Relaxed structures: R-3m RbLuO2(10-11) on P42/mnm SnO2(110)

4 cells of RbLuO2(10-11) on 4 of SnO2(110), with [01-1-1] along [001]; the film is strained by +3.1% and −4.8% in the plane and +0.2% along its normal. The learned potential PET-MAD placed the film on the substrate, for up to three pairs of terminations. DFT then relaxed up to 6 Å on each side of the interface, with the rest of the substrate held and the rest of the film rigid, and the same atoms of each slab alone.

The interface (28 Lu, 152 O, 28 Rb and 48 Sn atoms), relaxed in r2SCAN+rVV10:
256
Lattice="-6.4097 0 0 -3.2048 -13.4405 0 0 0 57.6" pbc="T T F"
O -6.411 -6.72 6.684
O -3.206 -6.72 6.684
O -3.206 0 6.684
O -0.001 0 6.684
Sn -4.808 -6.724 7.85
Sn -1.603 -6.724 7.85
Sn -4.808 -0.004 7.85
Sn -1.603 -0.004 7.85
O -8.012 -11.33 7.858
O -4.807 -11.33 7.858
O -8.013 -8.841 7.855
O -4.808 -8.841 7.855
O -4.807 -4.609 7.858
O -1.602 -4.609 7.858
O -4.808 -2.12 7.855
O -1.603 -2.12 7.855
Sn -6.411 -10.085 8.12
Sn -3.206 -10.085 8.12
Sn -6.411 -3.365 8.12
Sn -3.206 -3.365 8.12
O -6.408 -6.724 9.297
O -3.203 -6.724 9.297
O -6.408 -0.004 9.297
O -3.203 -0.004 9.297
O -6.41 -10.081 10.113
O -3.205 -10.081 10.113
O -6.41 -3.361 10.113
O -3.205 -3.361 10.113
Sn -6.41 -6.723 11.344
Sn -3.205 -6.723 11.344
Sn -3.205 -0.002 11.344
Sn 0 -0.002 11.344
O -8.012 -12.128 11.391
O -4.807 -12.128 11.391
Sn -8.012 -10.083 11.433
Sn -4.808 -10.083 11.433
O -8.012 -8.038 11.392
O -4.807 -8.038 11.392
O -4.807 -5.407 11.391
O -1.602 -5.407 11.391
Sn -4.808 -3.363 11.433
Sn -1.603 -3.363 11.433
O -4.807 -1.317 11.392
O -1.603 -1.317 11.392
O -6.41 -10.08 12.69
O -3.205 -10.08 12.69
O -6.41 -3.36 12.69
O -3.205 -3.36 12.69
O -6.41 -6.72 13.438
O -3.205 -6.72 13.438
O -3.205 0 13.438
O 0 0 13.438
O -8.012 -11.386 14.744
O -4.807 -11.386 14.744
Sn -6.41 -10.08 14.744
Sn -3.205 -10.08 14.744
O -8.012 -8.774 14.744
O -4.807 -8.774 14.744
Sn -4.807 -6.72 14.744
Sn -1.602 -6.72 14.744
O -4.807 -4.666 14.744
O -1.602 -4.666 14.744
Sn -6.41 -3.36 14.744
Sn -3.205 -3.36 14.744
O -4.807 -2.054 14.744
O -1.602 -2.054 14.744
Sn -4.807 0 14.744
Sn -1.602 0 14.744
O -6.41 -6.72 16.05
O -3.205 -6.72 16.05
O -3.205 0 16.05
O 0 0 16.05
O -6.41 -10.08 16.798
O -3.205 -10.08 16.798
O -6.41 -3.36 16.798
O -3.205 -3.36 16.798
O -8.012 -12.134 18.104
O -4.807 -12.134 18.104
Sn -8.012 -10.08 18.104
Sn -4.807 -10.08 18.104
O -8.012 -8.026 18.104
O -4.807 -8.026 18.104
Sn -6.41 -6.72 18.104
Sn -3.205 -6.72 18.104
O -4.807 -5.414 18.104
O -1.602 -5.414 18.104
Sn -4.807 -3.36 18.104
Sn -1.602 -3.36 18.104
O -4.807 -1.306 18.104
O -1.602 -1.306 18.104
Sn -3.205 0 18.104
Sn 0 0 18.104
O -6.41 -10.08 19.41
O -3.205 -10.08 19.41
O -6.41 -3.36 19.41
O -3.205 -3.36 19.41
O -6.41 -6.72 20.158
O -3.205 -6.72 20.158
O -3.205 0 20.158
O 0 0 20.158
Sn -8.013 -13.439 21.415
Sn -4.808 -6.719 21.414
Sn -1.603 -6.719 21.416
Sn -1.603 0.001 21.415
O -8.012 -11.394 21.48
O -4.807 -11.395 21.473
Sn -6.408 -10.079 21.508
Sn -3.206 -10.079 21.505
O -8.012 -8.764 21.48
O -4.807 -8.764 21.47
O -4.81 -4.675 21.466
O -1.605 -4.674 21.476
Sn -6.411 -3.358 21.494
Sn -3.21 -3.358 21.495
O -4.811 -2.042 21.464
O -1.605 -2.044 21.472
O -6.411 -13.439 22.743
O -3.206 -13.439 22.744
O -6.41 -6.721 22.744
O -3.208 -6.72 22.743
O -6.411 -3.354 23.548
O -3.228 -3.352 23.547
O -6.396 -10.073 23.568
O -3.21 -10.073 23.565
Sn -6.414 -13.431 24.727
Sn -3.209 -13.432 24.729
Sn -6.413 -6.716 24.728
Sn -3.211 -6.714 24.728
Sn -1.621 -3.355 24.924
O -8.012 -12.18 24.996
O -4.808 -12.179 25.012
Sn -8.007 -10.072 24.96
Sn -4.792 -10.074 25.027
O -8.013 -7.964 25.005
O -4.808 -7.967 25.013
O -4.817 -5.457 24.996
O -1.61 -5.459 24.983
Sn -4.835 -3.352 25.002
O -4.815 -1.247 25.007
O -1.612 -1.247 24.994
O -6.418 -10.07 26.195
O -3.17 -10.073 26.208
O -3.211 -3.36 26.162
O -6.459 -3.345 26.179
Rb -1.853 -3.158 28.512
Rb -7.481 -10.001 28.76
O -1.731 -1.338 30.629
O -5.854 -11.348 30.666
O -6.64 -8.077 30.666
O -7.371 -4.61 30.653
Lu -4.53 -12.849 31.499
Lu -6.129 -6.16 31.504
Lu -5.285 -9.486 31.56
Lu -6.838 -2.758 31.595
O -3.693 -10.875 32.258
O -4.509 -7.499 32.27
O -5.282 -4.16 32.291
O -6.096 -0.763 32.292
Rb -2.878 -5.274 32.504
Rb -3.655 -1.901 32.524
Rb -7.698 -11.988 32.587
Rb -2.083 -8.621 32.615
O -5.248 -13.039 33.471
O -6.039 -9.679 33.505
O -6.852 -6.322 33.477
O -1.232 -2.954 33.508
Lu -4.469 -11.073 34.327
Lu -5.269 -7.702 34.329
Lu -6.065 -4.359 34.334
Lu -0.46 -0.977 34.335
O -9.35 -12.462 35.113
O -3.739 -9.108 35.108
O -4.54 -5.75 35.113
O -5.34 -2.384 35.111
Rb -7.702 -10.179 35.732
Rb -2.093 -6.819 35.732
Rb -2.894 -3.459 35.732
Rb -3.695 -0.099 35.732
O -5.274 -11.297 36.37
O -6.075 -7.937 36.37
O -6.876 -4.577 36.37
O -1.268 -1.217 36.37
Lu -3.695 -12.649 37.175
Lu -4.496 -9.289 37.175
Lu -5.297 -5.929 37.175
Lu -6.098 -2.569 37.175
O -2.918 -10.634 37.98
O -3.719 -7.274 37.98
O -4.52 -3.914 37.98
O -5.321 -0.554 37.98
Rb -6.9 -11.747 38.621
Rb -7.701 -8.387 38.621
Rb -2.093 -5.027 38.621
Rb -2.894 -1.667 38.621
O -4.472 -12.865 39.26
O -5.274 -9.505 39.26
O -6.075 -6.145 39.26
O -6.876 -2.785 39.26
Lu -3.695 -10.857 40.064
Lu -4.496 -7.497 40.064
Lu -5.297 -4.136 40.064
Lu -6.098 -0.776 40.064
O -8.526 -12.202 40.87
O -2.918 -8.842 40.87
O -3.719 -5.482 40.87
O -4.52 -2.122 40.87
Rb -6.099 -13.315 41.511
Rb -6.9 -9.955 41.511
Rb -7.701 -6.595 41.511
Rb -2.093 -3.235 41.511
O -4.472 -11.073 42.149
O -5.274 -7.713 42.149
O -6.075 -4.353 42.149
O -0.466 -0.993 42.149
Lu -9.303 -12.425 42.954
Lu -3.695 -9.065 42.954
Lu -4.496 -5.705 42.954
Lu -5.297 -2.344 42.954
O -8.526 -10.41 43.759
O -2.917 -7.05 43.759
O -3.719 -3.69 43.759
O -4.52 -0.33 43.759
Rb -6.099 -11.523 44.401
Rb -6.9 -8.163 44.401
Rb -1.291 -4.803 44.401
Rb -2.092 -1.443 44.401
O -3.673 -12.609 45.038
O -4.471 -9.253 45.039
O -5.275 -5.889 45.038
O -6.073 -2.533 45.039
Lu -2.919 -10.652 45.843
Lu -4.521 -3.932 45.843
Lu -3.729 -7.277 45.85
Lu -5.332 -0.557 45.85
O -2.125 -8.662 46.642
O -3.728 -1.942 46.642
O -7.718 -12.033 46.666
O -2.911 -5.313 46.666
Rb -6.07 -9.735 47.451
Rb -1.262 -3.014 47.451
Rb -5.267 -13.052 47.555
Rb -6.87 -6.332 47.555
O -3.656 -10.86 47.91
O -4.498 -7.479 47.926
O -5.258 -4.139 47.91
O -6.101 -0.759 47.926
Lu -2.856 -8.853 48.623
Lu -4.458 -2.132 48.623
Lu -8.369 -12.174 48.695
Lu -3.562 -5.454 48.695
O -7.84 -10.232 49.49
O -3.033 -3.512 49.49
O -2.271 -7 49.551
O -3.874 -0.28 49.551
Rb -6.656 -8.211 50.875
Rb -1.849 -1.491 50.875

The strained slab of R-3m RbLuO2(10-11) alone (28 Lu, 56 O and 28 Rb atoms), relaxed in r2SCAN+rVV10:
112
Lattice="-6.4097 0 0 -3.2048 -13.4405 0 0 0 35.84" pbc="T T F"
Rb -7.916 -10.128 7.204
Rb -3.088 -3.402 7.183
O -5.944 -11.352 8.524
O -1.135 -4.63 8.522
O -6.765 -8.12 8.564
O -1.955 -1.399 8.56
Lu -4.648 -12.898 9.379
Lu -6.251 -6.178 9.379
Lu -5.353 -9.496 9.453
Lu -6.954 -2.776 9.453
O -3.738 -10.886 10.121
O -4.585 -7.497 10.143
O -5.342 -4.166 10.123
O -6.187 -0.777 10.144
Rb -7.77 -12.024 10.508
Rb -2.963 -5.303 10.505
Rb -2.158 -8.616 10.589
Rb -3.759 -1.897 10.584
O -5.306 -13.043 11.371
O -6.088 -9.692 11.4
O -6.908 -6.323 11.372
O -1.281 -2.971 11.4
Lu -4.506 -11.082 12.197
Lu -5.315 -7.705 12.203
Lu -6.109 -4.361 12.197
Lu -0.508 -0.985 12.203
O -2.979 -12.473 12.992
O -3.781 -9.11 12.99
O -4.582 -5.753 12.992
O -5.383 -2.39 12.99
Rb -7.739 -10.184 13.615
Rb -2.131 -6.824 13.615
Rb -2.932 -3.463 13.615
Rb -3.733 -0.103 13.615
O -5.312 -11.302 14.253
O -6.113 -7.941 14.253
O -6.914 -4.581 14.253
O -1.306 -1.221 14.253
Lu -3.733 -12.653 15.058
Lu -4.534 -9.293 15.058
Lu -5.335 -5.933 15.058
Lu -6.136 -2.573 15.058
O -2.956 -10.639 15.863
O -3.757 -7.278 15.863
O -4.558 -3.918 15.863
O -5.359 -0.558 15.863
Rb -6.938 -11.752 16.505
Rb -7.739 -8.392 16.505
Rb -2.131 -5.032 16.505
Rb -2.932 -1.671 16.505
O -4.51 -12.87 17.143
O -5.311 -9.509 17.143
O -6.113 -6.149 17.143
O -6.914 -2.789 17.143
Lu -3.732 -10.861 17.948
Lu -4.534 -7.501 17.948
Lu -5.335 -4.141 17.948
Lu -6.136 -0.781 17.948
O -8.564 -12.207 18.753
O -2.955 -8.846 18.753
O -3.756 -5.486 18.753
O -4.558 -2.126 18.753
Rb -6.137 -13.32 19.394
Rb -6.938 -9.96 19.394
Rb -7.739 -6.599 19.394
Rb -2.131 -3.239 19.394
O -4.51 -11.077 20.032
O -5.311 -7.717 20.032
O -6.113 -4.357 20.032
O -0.504 -0.997 20.032
Lu -9.341 -12.429 20.837
Lu -3.732 -9.069 20.837
Lu -4.534 -5.709 20.837
Lu -5.335 -2.349 20.837
O -8.564 -10.414 21.643
O -2.955 -7.054 21.643
O -3.756 -3.694 21.643
O -4.558 -0.334 21.643
Rb -6.136 -11.528 22.284
Rb -6.938 -8.168 22.284
Rb -1.329 -4.807 22.284
Rb -2.13 -1.447 22.284
O -3.711 -12.613 22.922
O -4.509 -9.257 22.922
O -5.313 -5.893 22.922
O -6.111 -2.537 22.922
Lu -2.957 -10.657 23.726
Lu -3.767 -7.282 23.733
Lu -4.559 -3.936 23.726
Lu -5.37 -0.562 23.733
O -7.756 -12.038 24.549
O -2.163 -8.667 24.526
O -2.949 -5.317 24.549
O -3.765 -1.947 24.526
Rb -6.108 -9.739 25.334
Rb -1.3 -3.019 25.334
Rb -5.305 -13.057 25.438
Rb -6.907 -6.336 25.438
O -3.694 -10.864 25.793
O -4.536 -7.484 25.809
O -5.296 -4.144 25.793
O -6.139 -0.763 25.809
Lu -2.893 -8.857 26.506
Lu -4.496 -2.137 26.506
Lu -8.407 -12.178 26.578
Lu -3.6 -5.458 26.578
O -7.878 -10.236 27.373
O -2.309 -7.004 27.434
O -3.071 -3.516 27.373
O -3.912 -0.284 27.434
Rb -6.694 -8.216 28.759
Rb -1.887 -1.495 28.759
